Relaxed surfaces of GaNbTi2H (P4/mmm)

Miller indices refer to the conventional cell with roughly a = 4.2 Å, c = 3.8 Å. A slab's termination, or an adsorbate's site, needn't be the most stable one. Unless it was free, the lattice is the bulk crystal's, which may come from another functional.

A (100) slab (4 Ga, 4 H, 4 Nb and 8 Ti atoms), relaxed in PBEsol with the first 10 atoms held:
20
Lattice="3.7971 0 0 0 4.1624 0 0 0 29.3483" pbc="T T F"
Ga 0 0 11.552
Ti 1.899 2.081 11.552
Ti 1.899 0 13.634
Nb 0 2.081 13.634
H 1.899 2.081 13.634
Ga 0 0 15.715
Ti 1.899 2.081 15.715
Ti 1.899 0 17.796
Nb 0 2.081 17.796
H 1.899 2.081 17.796
Ti 1.899 2.081 7.357
Ga 0 0 7.474
Nb 0 2.081 9.429
Ti 1.899 0 9.474
H 1.899 2.081 9.489
Ti 1.899 2.081 19.838
Ga 0 0 19.865
Nb 0 2.081 21.819
Ti 1.899 0 21.856
H 1.899 2.081 22.627

A (111) slab (6 Ga, 6 H, 6 Nb and 12 Ti atoms), relaxed in PBEsol with the first 10 atoms held:
30
Lattice="5.6341 0 0 2.5591 5.0194 0 0 0 27.5743" pbc="T T F"
H 3.333 2.042 12.042
Nb 2.054 1.258 13.206
Ti 4.871 1.258 13.206
Ti 3.333 3.768 13.206
Ga 6.15 3.768 13.206
H 0.774 0.474 14.369
Ga 3.591 2.2 15.532
Ti 6.408 2.2 15.532
Ti 4.871 4.71 15.532
Nb 7.688 4.71 15.532
H 0.449 0.275 7.508
Ga 3.163 1.938 8.466
Ti 5.981 1.857 8.626
Ti 4.371 4.485 8.626
Nb 7.297 4.471 8.659
H 5.917 3.625 9.698
Ga 0.52 0.318 10.916
Ti 3.327 0.312 10.866
Ti 1.789 2.822 10.866
Nb 4.617 2.828 10.855
H 6.402 3.922 16.707
Ga 1.006 0.616 17.814
Ti 3.832 0.633 17.879
Ti 2.304 3.127 17.879
Nb 5.116 3.134 17.883
H 3.786 2.32 19.025
Nb 2.377 1.456 20.065
Ti 5.355 1.475 20.098
Ti 3.747 4.101 20.098
Ga 6.559 4.018 20.297

A (001) slab (4 Ga, 4 H, 4 Nb and 8 Ti atoms), relaxed in PBEsol with the first 10 atoms held:
20
Lattice="4.1624 0 0 0 4.1624 0 0 0 28.0699" pbc="T T F"
Ti 2.081 0 11.187
Ti 0 2.081 11.187
H 2.081 2.081 11.187
Ga 0 0 13.086
Nb 2.081 2.081 13.086
Ti 2.081 0 14.984
Ti 0 2.081 14.984
H 2.081 2.081 14.984
Ga 0 0 16.883
Nb 2.081 2.081 16.883
H 2.081 2.081 7.254
Ti 2.081 0 7.483
Ti 0 2.081 7.483
Nb 2.081 2.081 9.247
Ga 0 0 9.291
Ti 2.081 0 18.777
Ti 0 2.081 18.777
H 2.081 2.081 18.81
Ga 0 0 20.606
Nb 2.081 2.081 20.661

A (112) slab (14 Ga, 14 H, 14 Nb and 28 Ti atoms), relaxed in PBEsol:
70
Lattice="5.8865 0 0 0 14.0098 0 0 0 25.948" pbc="T T F"
Ti 1.552 13.903 7.591
Ti 4.334 13.903 7.591
Ga 0 2.044 8.114
H 0 12.489 8.104
Nb 2.943 1.921 8.169
H 0 5.365 8.183
Nb 2.943 8.862 8.406
Ga 0 9.145 8.364
Ti 1.391 4.287 9.025
Ti 4.495 4.287 9.025
Ti 1.498 11.373 8.955
Ti 4.389 11.373 8.955
H 2.943 10.242 9.644
H 2.943 3.109 9.744
Nb 0 6.58 9.735
Ga 2.943 6.501 9.757
Nb 0 13.551 9.784
Ga 2.943 13.589 9.855
Ti 1.479 1.874 10.553
Ti 4.408 1.874 10.553
Ti 1.515 8.822 10.602
Ti 4.371 8.822 10.602
Ga 0 11.095 11.329
H 0 0.636 11.358
Ga 0 4.129 11.382
Nb 2.943 4.123 11.375
H 0 7.595 11.36
Nb 2.943 11.095 11.358
Ti 1.453 6.389 12.19
Ti 4.433 6.389 12.19
Ti 1.457 13.381 12.189
Ti 4.43 13.381 12.189
Nb 0 1.643 12.974
Ga 2.943 1.643 12.974
H 2.943 5.159 12.986
Nb 0 8.648 12.974
Ga 2.943 8.648 12.974
H 2.943 12.137 12.962
Ti 1.457 3.916 13.759
Ti 4.43 3.916 13.759
Ti 1.453 10.908 13.758
Ti 4.433 10.908 13.758
H 0 2.651 14.59
Ga 0 6.201 14.619
Nb 2.943 6.201 14.59
H 0 9.701 14.588
Ga 0 13.168 14.566
Nb 2.943 13.174 14.573
Ti 1.515 8.475 15.346
Ti 4.371 8.475 15.346
Ti 1.479 1.412 15.395
Ti 4.408 1.412 15.395
Ga 2.943 3.707 16.093
H 2.943 0.177 16.204
Nb 0 3.746 16.164
Nb 0 10.716 16.213
Ga 2.943 10.795 16.191
H 2.943 7.054 16.304
Ti 1.391 13.01 16.923
Ti 4.495 13.01 16.923
Ti 1.498 5.923 16.993
Ti 4.389 5.923 16.993
Nb 2.943 8.435 17.542
Ga 0 8.151 17.584
Ga 0 1.243 17.834
Nb 2.943 1.366 17.779
H 0 4.807 17.844
H 0 11.932 17.765
Ti 1.552 3.393 18.357
Ti 4.334 3.393 18.357

A (211) slab (28 Ga, 28 H, 28 Nb and 56 Ti atoms), relaxed in PBEsol:
140
Lattice="11.2683 0 0 -4.6022 13.9718 0 0 0 26.48" pbc="T T F"
Ti 1.37 0.276 7.64
Ti 7.004 0.276 7.64
Nb 4.024 0.36 7.715
Nb 9.658 0.36 7.715
H -2.067 11.234 7.71
H 3.567 11.234 7.71
Ga -0.02 2.589 8.136
Ga 5.614 2.589 8.136
Ti 2.769 2.512 8.248
Ti 8.403 2.512 8.248
H 0.062 6.025 8.243
H 5.696 6.025 8.243
Ti -2.277 9.348 8.266
Ti 3.357 9.348 8.266
Ga 0.573 9.624 8.347
Ga 6.207 9.624 8.347
H 0.866 12.985 8.312
H 6.5 12.985 8.312
Ti -0.727 11.893 9.001
Ti 4.908 11.893 9.001
Ti -1.295 4.916 9.077
Nb 1.4 4.881 9.103
Ti 4.339 4.916 9.077
Nb 7.034 4.881 9.103
Nb -3.399 11.721 9.072
Nb 2.235 11.721 9.072
Ti 0.156 7.221 9.776
Ga 2.991 7.21 9.838
Ti 5.791 7.221 9.776
Ga 8.625 7.21 9.838
Ti 5.454 0.177 9.907
Ti 11.088 0.177 9.907
H 2.792 3.776 9.885
H 8.426 3.776 9.885
Ga 2.6 0.235 10.006
Ga 8.234 0.235 10.006
Nb -1.128 9.629 10.596
Nb 4.506 9.629 10.596
Ti 1.31 2.603 10.702
Nb 4.128 2.611 10.661
Ti 6.944 2.603 10.702
Nb 9.762 2.611 10.661
Ti 1.82 9.575 10.71
Ti 7.454 9.575 10.71
H -0.237 1.47 11.547
H 5.397 1.47 11.547
Ga -0.021 4.963 11.507
Ti 2.808 4.968 11.492
Ga 5.613 4.963 11.507
Ti 8.442 4.968 11.492
H 0.184 8.49 11.501
H 5.818 8.49 11.501
Ga 0.523 11.939 11.549
Ga 6.157 11.939 11.549
Ti -2.294 11.933 11.594
Ti 3.34 11.933 11.594
Ti -1.301 7.339 12.308
Nb 1.479 7.31 12.292
Ti 4.333 7.339 12.308
Nb 7.113 7.31 12.292
Ti 3.877 0.37 12.437
Ti 9.511 0.37 12.437
Nb 1.039 0.352 12.45
Nb 6.673 0.352 12.45
H 2.801 6.222 13.136
H 8.436 6.222 13.136
Ti -0.253 2.719 13.204
Ga 2.564 2.719 13.204
Ti 5.381 2.719 13.204
Ga 8.198 2.719 13.204
Ga -2.554 9.705 13.204
Ti 0.263 9.705 13.204
Ga 3.08 9.705 13.204
Ti 5.897 9.705 13.204
H -2.276 13.187 13.273
H 3.359 13.187 13.273
Nb -1.545 5.085 13.958
Ti 1.251 5.067 13.971
Nb 4.089 5.085 13.958
Ti 6.885 5.067 13.971
Ti -3.807 12.07 14.101
Nb -0.953 12.1 14.117
Ti 1.827 12.07 14.101
Nb 4.681 12.1 14.117
Ti 2.82 7.477 14.815
Ti 8.454 7.477 14.815
Ti 2.32 0.469 14.917
Ga 5.149 0.474 14.902
Ti 7.954 0.469 14.917
Ga 10.783 0.474 14.902
H -0.269 3.968 14.862
H 5.365 3.968 14.862
Ga 0.003 7.47 14.859
Ga 5.637 7.47 14.859
H 0.342 10.92 14.908
H 5.976 10.92 14.908
Nb 1 2.826 15.748
Ti 3.818 2.835 15.706
Nb 6.634 2.826 15.748
Ti 9.452 2.835 15.706
Ti -1.294 9.834 15.699
Ti 4.34 9.834 15.699
Nb 1.654 9.78 15.813
Nb 7.288 9.78 15.813
Ga 2.528 5.202 16.403
Ga 8.162 5.202 16.403
H 2.336 1.661 16.524
H 7.97 1.661 16.524
Ti -0.326 5.261 16.502
Ti 5.308 5.261 16.502
Ga -2.465 12.199 16.571
Ti 0.369 12.188 16.632
Ga 3.169 12.199 16.571
Ti 6.004 12.188 16.632
Ti 0.789 0.521 17.332
Ti 6.423 0.521 17.332
Nb 3.728 0.556 17.306
Nb 9.363 0.556 17.306
Nb -1.709 7.688 17.337
Nb 3.925 7.688 17.337
Ti 1.252 7.516 17.408
Ti 6.887 7.516 17.408
H -0.34 6.425 18.097
H 5.294 6.425 18.097
Ga -0.047 9.785 18.062
Ga 5.587 9.785 18.062
Ti -2.831 10.062 18.143
Ti 2.803 10.062 18.143
Ti 2.359 2.926 18.161
Ti 7.993 2.926 18.161
H 0.464 13.384 18.166
H 6.098 13.384 18.166
Ga -0.486 2.848 18.273
Ga 5.148 2.848 18.273
Nb 1.104 5.078 18.694
Nb 6.738 5.078 18.694
H 2.593 8.175 18.699
H 8.227 8.175 18.699
Ti 3.758 5.161 18.769
Ti 9.392 5.161 18.769
